Relaxed structures from a DFT study of NiOCp adsorbed on Ni(111)

They can include metastable forms and reference structures, such as a clean host or a free molecule. Learned potentials proposed many of the starting structures, and made any amorphous part.

A slab (C5H5Ni65O, net moment 39.4 μB), relaxed in rev-vdW-DF2 with the first 32 atoms held:
76
Lattice="9.8909 0 0 -4.9455 8.5658 0 0 0 25" pbc="T T F"
Ni 0 0 6
Ni 2.473 0 6
Ni 4.946 0 6
Ni 7.418 0 6
Ni -1.236 2.141 6
Ni 1.236 2.141 6
Ni 3.709 2.141 6
Ni 6.182 2.141 6
Ni -2.473 4.283 6
Ni 0 4.283 6
Ni 2.473 4.283 6
Ni 4.946 4.283 6
Ni -3.709 6.424 6
Ni -1.236 6.424 6
Ni 1.236 6.424 6
Ni 3.709 6.424 6
Ni 0 1.428 8.019
Ni 2.473 1.428 8.019
Ni 4.946 1.428 8.019
Ni 7.418 1.428 8.019
Ni -1.236 3.569 8.019
Ni 1.236 3.569 8.019
Ni 3.709 3.569 8.019
Ni 6.182 3.569 8.019
Ni -2.473 5.71 8.019
Ni 0 5.71 8.019
Ni 2.473 5.71 8.019
Ni 4.946 5.71 8.019
Ni -3.709 7.852 8.019
Ni -1.236 7.852 8.019
Ni 1.236 7.852 8.019
Ni 3.709 7.852 8.019
Ni 1.247 0.71 10.024
Ni 6.188 0.709 10.011
Ni 8.673 0.702 10.046
Ni 0.006 2.851 10.01
Ni 4.942 2.85 10.046
Ni 7.423 2.852 10.018
Ni -1.236 4.988 10.017
Ni 1.257 4.976 10.048
Ni 3.705 4.981 10.041
Ni -2.47 7.13 10.026
Ni 0.003 7.133 10.02
Ni 2.475 7.132 10.013
Ni 4.954 7.134 10.037
Ni 3.715 0.728 10.069
Ni 2.502 2.848 10.062
Ni 6.166 5.001 10.069
Ni 6.225 2.116 11.992
Ni 8.645 2.148 12.025
Ni 1.197 2.191 11.974
Ni -2.465 4.272 12.019
Ni -0.019 4.279 12.014
Ni -1.188 6.378 12.007
Ni 1.24 6.417 12.016
Ni 3.664 6.421 11.983
Ni -2.394 8.518 12.032
Ni 0.045 8.53 12.015
Ni 2.471 8.556 12.016
Ni 9.842 0.019 12.106
Ni 4.945 4.282 12.074
Ni 6.189 6.397 12.123
Ni 3.773 2.082 12.246
Ni 2.424 4.262 12.164
O -3.721 7.903 13.304
C 3.951 3.598 13.851
H 4.779 4.357 13.939
Ni 1.594 1.034 13.952
C 2.566 3.967 14.166
C 4.173 2.238 14.299
H 5.166 1.831 14.496
H 2.313 4.982 14.49
C 1.977 2.822 14.894
C 2.992 1.819 15.047
H 1.128 2.966 15.565
H 3.044 1.066 15.842

A slab (C5H5Ni65O, net moment 40.4 μB), relaxed in rev-vdW-DF2 with the first 32 atoms held:
76
Lattice="9.8909 0 0 -4.9455 8.5658 0 0 0 25" pbc="T T F"
Ni 0 0 6
Ni 2.473 0 6
Ni 4.946 0 6
Ni 7.418 0 6
Ni -1.236 2.141 6
Ni 1.236 2.141 6
Ni 3.709 2.141 6
Ni 6.182 2.141 6
Ni -2.473 4.283 6
Ni 0 4.283 6
Ni 2.473 4.283 6
Ni 4.946 4.283 6
Ni -3.709 6.424 6
Ni -1.236 6.424 6
Ni 1.236 6.424 6
Ni 3.709 6.424 6
Ni 0 1.428 8.019
Ni 2.473 1.428 8.019
Ni 4.946 1.428 8.019
Ni 7.418 1.428 8.019
Ni -1.236 3.569 8.019
Ni 1.236 3.569 8.019
Ni 3.709 3.569 8.019
Ni 6.182 3.569 8.019
Ni -2.473 5.71 8.019
Ni 0 5.71 8.019
Ni 2.473 5.71 8.019
Ni 4.946 5.71 8.019
Ni -3.709 7.852 8.019
Ni -1.236 7.852 8.019
Ni 1.236 7.852 8.019
Ni 3.709 7.852 8.019
Ni 3.718 0.712 10.029
Ni 8.654 0.705 10.046
Ni 0.007 2.849 10.024
Ni 2.479 2.86 10.033
Ni 4.949 2.851 10.025
Ni 7.42 2.85 10.027
Ni -1.231 4.995 10.026
Ni 1.245 4.996 10.025
Ni 3.717 5.006 10.049
Ni 6.185 4.993 10.026
Ni -2.469 7.141 10.023
Ni 0.007 7.139 10.024
Ni 2.479 7.137 10.036
Ni 4.946 7.135 10.042
Ni 1.228 0.705 10.052
Ni 6.198 0.705 10.051
Ni 2.491 0.001 12.024
Ni 4.935 0.003 12.031
Ni 1.25 2.15 12.024
Ni 3.714 2.141 12.031
Ni -1.232 2.187 12.012
Ni 6.178 2.151 12.026
Ni -2.465 4.279 12.03
Ni 0.001 4.274 12.017
Ni 2.475 4.273 12.04
Ni 4.964 4.262 12.024
Ni -3.654 6.396 12.012
Ni -1.238 6.421 12.015
Ni 1.185 6.394 12.016
Ni 0.06 0.028 12.108
Ni 7.381 0.031 12.12
Ni 3.744 6.366 12.1
O 3.723 7.843 13.272
Ni 2.297 6.914 14.06
H -0.385 6.231 14.737
H 1.521 4.316 14.948
C 0.612 6.368 15.15
C 1.618 5.349 15.276
C 1.136 7.576 15.711
H 0.625 8.535 15.749
C 2.757 5.934 15.905
H 3.7 5.433 16.109
C 2.459 7.305 16.167
H 3.145 8.034 16.593

A slab (C5H5Ni65O, net moment 39.4 μB), relaxed in rev-vdW-DF2 with the first 32 atoms held:
76
Lattice="9.8909 0 0 -4.9455 8.5658 0 0 0 25" pbc="T T F"
Ni 0 0 6
Ni 2.473 0 6
Ni 4.946 0 6
Ni 7.418 0 6
Ni -1.236 2.141 6
Ni 1.236 2.141 6
Ni 3.709 2.141 6
Ni 6.182 2.141 6
Ni -2.473 4.283 6
Ni 0 4.283 6
Ni 2.473 4.283 6
Ni 4.946 4.283 6
Ni -3.709 6.424 6
Ni -1.236 6.424 6
Ni 1.236 6.424 6
Ni 3.709 6.424 6
Ni 0 1.428 8.019
Ni 2.473 1.428 8.019
Ni 4.946 1.428 8.019
Ni 7.418 1.428 8.019
Ni -1.236 3.569 8.019
Ni 1.236 3.569 8.019
Ni 3.709 3.569 8.019
Ni 6.182 3.569 8.019
Ni -2.473 5.71 8.019
Ni 0 5.71 8.019
Ni 2.473 5.71 8.019
Ni 4.946 5.71 8.019
Ni -3.709 7.852 8.019
Ni -1.236 7.852 8.019
Ni 1.236 7.852 8.019
Ni 3.709 7.852 8.019
Ni 1.243 0.71 10.037
Ni 3.713 0.709 10.035
Ni 6.198 0.702 10.031
Ni 8.65 0.702 10.032
Ni 0.013 2.845 10.046
Ni 2.478 2.844 10.006
Ni 4.944 2.844 10.045
Ni 7.425 2.852 10.022
Ni -1.231 4.993 10.026
Ni 1.227 5.01 10.019
Ni 3.729 5.007 10.018
Ni 6.187 4.993 10.027
Ni 0.018 7.124 10.041
Ni 4.941 7.124 10.04
Ni 2.479 7.114 10.071
Ni -2.467 7.159 10.057
Ni 2.479 4.32 11.893
Ni 6.213 2.134 12.018
Ni 8.641 2.136 12.02
Ni -2.466 4.275 12.027
Ni -0.014 4.275 12.03
Ni 4.972 4.273 12.032
Ni -3.687 6.419 12.019
Ni -1.242 6.42 12.018
Ni 0.026 8.547 11.989
Ni 4.934 8.546 11.991
Ni 1.179 2.143 12.085
Ni 3.784 2.14 12.083
Ni 2.481 8.552 12.068
Ni 1.213 6.396 12.18
Ni 3.75 6.391 12.178
Ni -2.462 8.56 12.152
O 2.485 1.567 13.336
Ni 2.489 3.34 13.92
C 2.469 7.026 13.912
H 2.465 8.123 14.077
C 1.293 6.214 14.21
C 3.657 6.225 14.204
H 0.347 6.662 14.527
H 4.594 6.687 14.528
C 1.767 4.975 14.857
C 3.198 4.982 14.853
H 1.131 4.45 15.578
H 3.842 4.463 15.57

A slab (C5H5Ni65O, net moment 40.4 μB), relaxed in rev-vdW-DF2 with the first 32 atoms held:
76
Lattice="9.8909 0 0 -4.9455 8.5658 0 0 0 25" pbc="T T F"
Ni 0 0 6
Ni 2.473 0 6
Ni 4.946 0 6
Ni 7.418 0 6
Ni -1.236 2.141 6
Ni 1.236 2.141 6
Ni 3.709 2.141 6
Ni 6.182 2.141 6
Ni -2.473 4.283 6
Ni 0 4.283 6
Ni 2.473 4.283 6
Ni 4.946 4.283 6
Ni -3.709 6.424 6
Ni -1.236 6.424 6
Ni 1.236 6.424 6
Ni 3.709 6.424 6
Ni 0 1.428 8.019
Ni 2.473 1.428 8.019
Ni 4.946 1.428 8.019
Ni 7.418 1.428 8.019
Ni -1.236 3.569 8.019
Ni 1.236 3.569 8.019
Ni 3.709 3.569 8.019
Ni 6.182 3.569 8.019
Ni -2.473 5.71 8.019
Ni 0 5.71 8.019
Ni 2.473 5.71 8.019
Ni 4.946 5.71 8.019
Ni -3.709 7.852 8.019
Ni -1.236 7.852 8.019
Ni 1.236 7.852 8.019
Ni 3.709 7.852 8.019
Ni 1.239 0.715 10.041
Ni 3.714 0.713 10.025
Ni 6.187 0.715 10.026
Ni 8.662 0.72 10.046
Ni 2.469 2.844 10.048
Ni 0.004 2.851 10.036
Ni 4.951 2.854 10.025
Ni -1.234 4.99 10.024
Ni 1.242 4.989 10.025
Ni 3.708 4.989 10.033
Ni 6.188 4.99 10.029
Ni -2.473 7.133 10.023
Ni 0.004 7.134 10.026
Ni 2.482 7.135 10.024
Ni 7.434 2.845 10.052
Ni 4.949 7.15 10.052
Ni 3.737 2.136 12.024
Ni 6.172 2.14 12.026
Ni 0.001 4.343 12.018
Ni 2.483 4.285 12.04
Ni 4.949 4.279 12.031
Ni 7.411 4.29 12.032
Ni -3.7 6.408 12.024
Ni -1.235 6.428 12.015
Ni 1.245 6.428 12.016
Ni 3.709 6.408 12.025
Ni -2.421 8.532 12.011
Ni 2.436 8.539 12.012
Ni 0.008 8.561 12.03
Ni 1.305 2.139 12.098
Ni 8.611 2.159 12.121
Ni 4.952 8.499 12.108
O 0.015 1.419 13.272
Ni 0.123 3.117 14.061
H -0.007 5.904 14.658
H 2.32 4.601 15.143
C 0.09 4.916 15.102
C 1.324 4.235 15.383
H -2.045 4.324 15.492
C -0.986 4.093 15.573
C 1.006 2.995 16.007
C -0.417 2.908 16.121
H 1.718 2.23 16.305
H -0.972 2.06 16.516

A slab (C5H5Ni65O, net moment 39.5 μB), relaxed in rev-vdW-DF2 with the first 32 atoms held:
76
Lattice="9.8909 0 0 -4.9455 8.5658 0 0 0 25" pbc="T T F"
Ni 0 0 6
Ni 2.473 0 6
Ni 4.946 0 6
Ni 7.418 0 6
Ni -1.236 2.141 6
Ni 1.236 2.141 6
Ni 3.709 2.141 6
Ni 6.182 2.141 6
Ni -2.473 4.283 6
Ni 0 4.283 6
Ni 2.473 4.283 6
Ni 4.946 4.283 6
Ni -3.709 6.424 6
Ni -1.236 6.424 6
Ni 1.236 6.424 6
Ni 3.709 6.424 6
Ni 0 1.428 8.019
Ni 2.473 1.428 8.019
Ni 4.946 1.428 8.019
Ni 7.418 1.428 8.019
Ni -1.236 3.569 8.019
Ni 1.236 3.569 8.019
Ni 3.709 3.569 8.019
Ni 6.182 3.569 8.019
Ni -2.473 5.71 8.019
Ni 0 5.71 8.019
Ni 2.473 5.71 8.019
Ni 4.946 5.71 8.019
Ni -3.709 7.852 8.019
Ni -1.236 7.852 8.019
Ni 1.236 7.852 8.019
Ni 3.709 7.852 8.019
Ni 3.715 0.712 10.027
Ni 8.659 0.685 10.018
Ni 0.016 2.858 10.01
Ni 2.479 2.852 10.031
Ni 4.95 2.852 10.031
Ni 7.413 2.858 10.01
Ni -1.231 4.992 10.029
Ni 1.239 4.989 10.034
Ni 3.715 5.02 10.045
Ni 6.189 4.991 10.033
Ni -2.454 7.13 10.044
Ni -0.009 7.129 10.045
Ni 2.476 7.149 10.033
Ni 4.951 7.15 10.034
Ni 1.226 0.704 10.058
Ni 6.202 0.706 10.057
Ni 8.666 2.103 11.89
Ni 3.718 2.139 12.034
Ni 1.265 2.152 12.037
Ni 6.173 2.153 12.039
Ni 2.499 4.281 12.025
Ni 4.932 4.283 12.023
Ni 1.258 6.428 11.985
Ni 6.174 6.432 11.985
Ni -2.446 8.563 12.022
Ni -0.012 8.563 12.021
Ni 0.071 4.279 12.098
Ni 7.359 4.285 12.09
Ni 3.717 6.432 12.062
Ni 0.042 0.028 12.17
Ni 7.39 0.028 12.161
Ni -1.231 6.412 12.161
O -1.234 4.826 13.364
Ni -1.254 3.055 13.929
C 3.726 7.931 13.879
H 3.736 6.833 14.053
C -0.05 0.184 14.195
C 7.475 0.155 14.18
H 1.599 8.246 14.504
H -4.054 8.303 14.524
C 7.923 1.396 14.84
C -0.538 1.413 14.852
H 0.088 1.93 15.587
H 7.271 1.904 15.558
